Crystal record: Sc2ZrAs2Se2 (Pmmm)

The formula and the starting structure were drawn at random, so another structure may well be more stable.

How was it computed?
LDA: plane-wave DFT (GPAW), gave the structure
PET-OMAD-S: machine-learned potential, relaxed for itself

Computing times, on virtual CPUs of a shared server
Method | k-points | One run
LDA (GPAW) | 7×7×7 | 7.4 min on 2 CPUs
r2SCAN (VASP) | 7×7×7 | not given
PET-OMAD-S | n/a | under 1 s on 1 CPU
One run is the wall time to compute the 7-atom cell from scratch, at fixed geometry with those k-points, plus any analysis of its bands, orbitals and charges, which differs between methods.

The density of states is a broadened average over interpolated bands, and can be 20% or more from the value at the Fermi level itself.

Where are the atoms?
The crystal is orthorhombic (Pmmm). Its primitive cell in extended XYZ format, in Å:
7
Lattice="-5.2813 0 0 0 -5.2936 0 0 0 5.3085" pbc="T T T"
Sc -2.641 -2.647 2.654
Sc 0 0 2.654
As -2.641 -2.647 0
As 0 -2.647 2.654
Se 0 0 0
Se -2.641 0 2.654
Zr 0 -2.647 0

What does the calculation predict?
Formation energy (eV/atom): LDA gives −1.324, PET-OMAD-S gives −1.287
Volume per atom (Å³): LDA gives 21.20, PET-OMAD-S gives 21.86
Bulk modulus (GPa): PET-OMAD-S gives 86
Density of states at E_F (states/eV per atom): LDA gives 0.38

It has no band gap in LDA, and the states at the Fermi level are mainly As p and Sc d.

What is known of its stability?
At 0 K, PET-OMAD-S finds a vibration that is very soft or unstable.